Relaxed point defects in Sr3Al2P4 (C2/c)

Each is one defect in a periodic cell, named by the atoms that it adds and removes. Nearby atoms may have rearranged, and its site needn't be the most stable one. Unless it was free, the lattice is the bulk crystal's, which may come from another functional.

V in place of one Al atom (Al11P24Sr18V, charge +2), relaxed in r2SCAN:
54
Lattice="0 10.1827 0 -6.6937 5.0914 6.7294 13.1084 0 6.587" pbc="T T T"
Sr -0.04 4.102 1.668
P 4.345 0.79 2.681
P -2.145 5.903 2.821
Al 2.67 6.329 2.773
Sr -1.658 8.864 2.922
Sr 4.962 3.784 3.148
P 4.977 6.931 3.094
P -1.598 12.024 3.256
P 1.49 8.367 3.461
Sr 1.508 11.516 3.708
Al -2.778 3.857 3.837
P 2.076 4.279 3.84
Al 3.793 8.876 3.857
Sr 6.564 0.98 4.984
Sr -0.002 6.11 4.985
Al 2.627 3.854 6.112
P 10.986 4.278 6.064
Al 9.226 8.913 6.089
P 4.367 9.422 6.075
Sr 11.447 1.329 6.227
P -2.292 4.452 6.186
Al -3.959 8.931 6.161
P 4.942 3.275 6.435
Sr 4.916 6.448 6.399
P 11.548 8.35 6.399
Sr -1.692 11.551 6.425
P -1.679 8.283 6.64
P 8.08 6.895 6.802
P 1.449 12.023 6.833
Sr 8.115 3.738 6.879
P -5.051 6.855 6.934
Sr 1.563 8.86 7.042
Sr -5.169 13.87 6.989
Al 10.395 6.326 7.128
P 2.056 5.901 7.19
P -4.539 10.959 7.225
P 8.657 10.962 7.183
Al 3.773 11.461 7.171
V -2.836 6.384 7.258
Sr 6.487 9.2 8.3
Sr -0.057 14.3 8.357
P 4.313 10.974 9.432
Al 2.583 6.344 9.472
Al 9.195 11.436 9.452
Sr 4.849 3.736 9.663
P 4.9 6.905 9.803
P 8.041 3.276 10.141
Sr 8.078 6.416 10.174
P 1.42 8.361 10.191
Sr 1.475 11.531 10.329
Al 3.741 8.926 10.514
P 8.627 9.348 10.493
P 1.999 14.479 10.549
Sr 6.42 11.143 11.614

V in place of one Al atom (Al11P24Sr18V, atomic moments summing to 1.7 μB), relaxed in r2SCAN:
54
Lattice="0 10.1827 0 -6.6937 5.0914 6.7294 13.1084 0 6.587" pbc="T T T"
Sr -0.028 4.11 1.667
P 4.424 0.785 2.752
P -2.177 5.892 2.828
Al 2.672 6.345 2.786
Sr 4.952 3.755 3.008
P 4.987 6.902 3.15
Sr -1.647 8.848 3.051
P -1.606 11.998 3.183
P 1.518 8.367 3.484
Sr 1.563 11.521 3.612
Al -2.767 3.831 3.893
P 2.082 4.291 3.853
Al 3.837 8.921 3.856
Sr 6.522 0.985 4.961
Sr -0.072 6.084 5.016
Al 2.634 3.84 6.116
P 10.968 4.293 6.073
Al 9.227 8.926 6.074
P 4.372 9.388 6.127
P -2.245 4.304 6.178
Al -3.955 8.929 6.174
Sr 11.49 1.342 6.307
Sr 4.905 6.43 6.364
P 11.54 8.361 6.436
Sr -1.704 11.538 6.39
P 4.947 3.273 6.482
P -1.633 8.424 6.531
P 8.07 6.903 6.781
P 1.474 12.005 6.82
Sr 8.106 3.746 6.894
P -5.148 6.91 6.879
Sr 1.507 8.852 6.953
Sr -5.119 13.921 7
Al 10.383 6.34 7.147
P 8.636 10.973 7.146
P 2.049 5.889 7.192
V -2.822 6.385 7.215
P -4.557 10.98 7.238
Al 3.784 11.439 7.193
Sr 6.491 9.192 8.305
Sr -0.099 14.274 8.349
Al 9.182 11.432 9.416
Al 2.581 6.343 9.466
P 4.33 10.984 9.462
Sr 4.856 3.749 9.689
P 4.895 6.901 9.833
P 8.027 3.271 10.115
P 1.429 8.368 10.165
Sr 8.073 6.424 10.264
Sr 1.463 11.521 10.302
Al 3.742 8.927 10.526
P 8.602 9.374 10.488
P 1.992 14.47 10.535
Sr 6.435 11.151 11.643

V in place of one Al atom (Al11P24Sr18V, charge -2, atomic moments summing to 2.7 μB), relaxed in r2SCAN:
54
Lattice="0 10.1827 0 -6.6937 5.0914 6.7294 13.1084 0 6.587" pbc="T T T"
Sr -0.01 4.127 1.682
P 4.445 0.78 2.797
Sr 4.914 3.708 2.814
P -2.214 5.884 2.819
Al 2.689 6.345 2.807
Sr -1.635 8.828 3.145
P -1.621 11.972 3.14
P 5.006 6.888 3.17
P 1.548 8.353 3.512
Sr 1.603 11.515 3.478
Al -2.757 3.804 3.907
P 2.103 4.289 3.872
Al 3.873 8.949 3.877
Sr 6.489 0.994 4.952
Sr -0.122 6.051 5.056
Al 2.643 3.825 6.128
P -2.228 4.254 6.145
P 10.942 4.304 6.091
Al 9.227 8.934 6.056
Al -3.929 8.913 6.213
P 4.392 9.364 6.174
Sr 4.907 6.408 6.317
Sr 11.513 1.349 6.376
P -1.575 8.492 6.4
Sr -1.683 11.551 6.356
P 4.954 3.268 6.542
P 11.538 8.363 6.454
P 8.049 6.913 6.746
P 1.494 11.995 6.824
Sr 8.096 3.752 6.92
P -5.265 6.938 6.873
Sr 1.481 8.843 6.857
Sr -5.016 13.991 7.034
P 8.612 10.972 7.133
P 2.071 5.888 7.188
V -2.86 6.432 7.18
Al 10.358 6.356 7.15
Al 3.794 11.422 7.222
P -4.542 10.979 7.26
Sr 6.497 9.174 8.324
Sr -0.17 14.338 8.306
Al 9.17 11.413 9.407
Al 2.581 6.348 9.458
P 4.345 10.983 9.491
Sr 4.863 3.753 9.737
P 4.892 6.901 9.865
P 8.016 3.261 10.099
P 1.426 8.374 10.138
Sr 1.446 11.523 10.249
Sr 8.068 6.409 10.371
Al 3.734 8.929 10.547
P 8.587 9.372 10.508
P 1.98 14.474 10.521
Sr 6.45 11.163 11.683

V in place of one Al atom (Al11P24Sr18V, charge -4, atomic moments summing to 2.8 μB), relaxed in r2SCAN:
54
Lattice="0 10.1827 0 -6.6937 5.0914 6.7294 13.1084 0 6.587" pbc="T T T"
Sr -0.021 4.136 1.667
Sr 4.906 3.725 2.731
P 4.453 0.81 2.793
P -2.234 5.858 2.782
Al 2.694 6.354 2.807
P -1.641 11.942 3.141
P 5.009 6.91 3.162
Sr -1.656 8.802 3.159
Sr 1.602 1.331 3.372
P 1.562 8.357 3.505
Al -2.771 3.772 3.893
P 2.103 4.301 3.883
Al 3.885 8.984 3.875
Sr 6.493 1.028 4.951
Sr -0.16 6.077 5.041
Al 9.201 8.931 6.028
Al 2.656 3.831 6.133
P -2.256 4.29 6.116
P 10.925 4.295 6.086
Al -3.884 8.849 6.213
P 4.412 9.372 6.179
Sr 4.919 6.392 6.279
Sr -1.682 11.571 6.313
P -1.501 8.565 6.395
Sr 11.525 1.338 6.452
P 11.515 8.354 6.451
P 4.961 3.273 6.585
P 8.039 6.898 6.652
Sr 1.489 8.857 6.83
P 1.499 12.008 6.83
Sr 8.098 3.767 7
P -5.319 6.904 6.991
Sr -5.036 13.98 7.023
Al 10.34 6.353 7.131
V -2.846 6.519 7.137
P 8.588 10.955 7.143
P 2.068 5.899 7.169
Al 3.8 11.424 7.238
P -4.514 10.951 7.264
Sr 6.521 9.091 8.34
Sr -0.194 14.363 8.288
Al 2.588 6.353 9.44
Al 9.155 11.396 9.421
P 4.36 10.968 9.495
Sr 4.885 3.777 9.792
P 4.895 6.891 9.89
P 7.995 3.245 10.107
P 1.426 8.38 10.112
Sr 1.443 11.521 10.215
P 8.59 9.356 10.523
P 1.963 14.484 10.498
Sr 8.13 6.392 10.594
Al 3.733 8.908 10.552
Sr 6.453 11.137 11.698

V in place of one Al atom (Al11P24Sr18V, charge -3, atomic moments summing to 3 μB), relaxed in r2SCAN:
54
Lattice="0 10.1827 0 -6.6937 5.0914 6.7294 13.1084 0 6.587" pbc="T T T"
Sr -0.009 4.128 1.678
Sr 4.9 3.716 2.744
P 4.445 0.797 2.79
P -2.223 5.871 2.792
Al 2.692 6.358 2.805
P -1.644 11.95 3.132
P 5.006 6.908 3.167
Sr -1.651 8.808 3.192
Sr 1.612 1.352 3.385
P 1.556 8.367 3.504
Al -2.76 3.788 3.891
P 2.102 4.306 3.879
Al 3.88 8.978 3.884
Sr 6.477 1.009 4.949
Sr -0.148 6.071 5.049
Al 9.218 8.933 6.036
Al 2.648 3.83 6.128
P -2.249 4.274 6.115
P 10.938 4.292 6.088
Al -3.901 8.857 6.228
P 4.4 9.364 6.189
Sr 4.899 6.403 6.288
Sr -1.668 11.559 6.336
Sr 11.532 1.341 6.427
P 11.528 8.355 6.444
P -1.524 8.547 6.395
P 4.959 3.275 6.57
P 8.045 6.905 6.688
Sr 1.475 8.853 6.833
P 1.502 12.006 6.825
Sr 8.101 3.757 6.954
P -5.315 6.909 6.962
Sr -5.016 13.983 7.034
Al 10.348 6.35 7.135
V -2.849 6.499 7.137
P 8.599 10.961 7.137
P 2.068 5.895 7.179
Al 3.8 11.423 7.233
P -4.516 10.959 7.26
Sr 6.513 9.13 8.338
Sr -0.195 14.354 8.29
Al 2.584 6.351 9.449
Al 9.154 11.393 9.417
P 4.355 10.973 9.498
Sr 4.869 3.759 9.761
P 4.896 6.892 9.875
P 8.003 3.247 10.099
P 1.425 8.374 10.131
Sr 1.434 11.522 10.206
P 8.577 9.357 10.526
P 1.969 14.479 10.505
Sr 8.138 6.396 10.564
Al 3.733 8.915 10.551
Sr 6.455 11.145 11.697

V in place of one Al atom (Al11P24Sr18V, charge -1, atomic moments summing to 2.3 μB), loosely relaxed in r2SCAN:
54
Lattice="0 10.1827 0 -6.6937 5.0914 6.7294 13.1084 0 6.587" pbc="T T T"
Sr -0.027 4.107 1.667
P 4.426 0.757 2.763
P -2.193 5.886 2.821
Al 2.682 6.344 2.8
Sr 4.936 3.723 2.923
Sr -1.65 8.838 3.089
P 4.997 6.884 3.185
P -1.61 11.987 3.156
P 1.528 8.354 3.517
Sr 1.589 11.515 3.53
Al -2.758 3.818 3.913
P 2.091 4.285 3.857
Al 3.856 8.925 3.884
Sr 6.49 0.982 4.945
Sr -0.094 6.048 5.022
Al 2.637 3.831 6.119
P 10.954 4.303 6.075
Al 9.23 8.931 6.068
P -2.229 4.258 6.175
Al -3.975 8.925 6.189
P 4.383 9.365 6.168
Sr 11.509 1.347 6.333
Sr 4.903 6.418 6.358
P 11.545 8.368 6.447
Sr -1.707 11.552 6.352
P 4.948 3.269 6.506
P -1.616 8.482 6.464
P 8.061 6.91 6.772
P 1.483 11.995 6.813
Sr 8.101 3.75 6.905
P -5.212 6.938 6.858
Sr 1.493 8.849 6.903
Sr -5.02 14.006 7.045
Al 10.374 6.351 7.147
P 8.622 10.977 7.131
P 2.045 5.882 7.19
V -2.813 6.426 7.187
Al 3.789 11.429 7.208
P -4.556 10.989 7.256
Sr 6.495 9.189 8.314
Sr -0.132 14.27 8.339
Al 9.178 11.432 9.402
Al 2.576 6.343 9.459
P 4.336 10.987 9.478
Sr 4.861 3.752 9.71
P 4.889 6.899 9.841
P 8.027 3.274 10.103
P 1.426 8.369 10.148
Sr 8.073 6.422 10.323
Sr 1.457 11.513 10.296
Al 3.738 8.927 10.53
P 8.594 9.387 10.488
P 1.986 14.468 10.529
Sr 6.449 11.172 11.667

V in place of one Al atom (Al11P24Sr18V, charge +1, atomic moments summing to 0.9 μB), loosely relaxed in r2SCAN:
54
Lattice="0 10.1827 0 -6.6937 5.0914 6.7294 13.1084 0 6.587" pbc="T T T"
Sr -0.029 4.109 1.661
P 4.36 0.79 2.71
P -2.158 5.895 2.815
Al 2.676 6.331 2.767
Sr -1.659 8.842 2.973
Sr 4.953 3.762 3.086
P 4.985 6.9 3.127
P -1.601 12.005 3.213
P 1.505 8.36 3.47
Sr 1.533 11.513 3.672
P 2.081 4.281 3.841
Al 3.821 8.892 3.841
Al -2.772 3.846 3.868
Sr 6.54 0.973 4.967
Sr -0.017 6.094 4.975
Al 2.629 3.84 6.112
P 10.979 4.279 6.062
Al 9.226 8.915 6.074
P 4.371 9.396 6.091
P -2.258 4.389 6.173
Al -3.951 8.924 6.161
Sr 11.468 1.327 6.255
Sr 4.917 6.431 6.382
P 11.544 8.351 6.409
Sr -1.693 11.541 6.403
P 4.943 3.266 6.453
P -1.652 8.328 6.577
P 8.078 6.893 6.784
P 1.46 12.008 6.828
Sr 8.109 3.737 6.883
P -5.097 6.879 6.909
Sr 1.54 8.848 7.003
Sr -5.139 13.89 6.988
Al 10.392 6.328 7.13
P 2.053 5.887 7.188
V -2.834 6.392 7.23
P -4.538 10.969 7.22
P 8.648 10.962 7.159
Al 3.779 11.441 7.174
Sr 6.491 9.189 8.293
Sr -0.089 14.285 8.349
P 4.322 10.972 9.439
Al 9.186 11.432 9.43
Al 2.585 6.334 9.467
Sr 4.854 3.737 9.673
P 4.9 6.898 9.813
P 8.033 3.272 10.121
Sr 8.083 6.418 10.207
P 1.424 8.354 10.174
Sr 1.467 11.519 10.31
Al 3.741 8.921 10.514
P 8.613 9.357 10.484
P 1.991 14.467 10.535
Sr 6.431 11.147 11.623
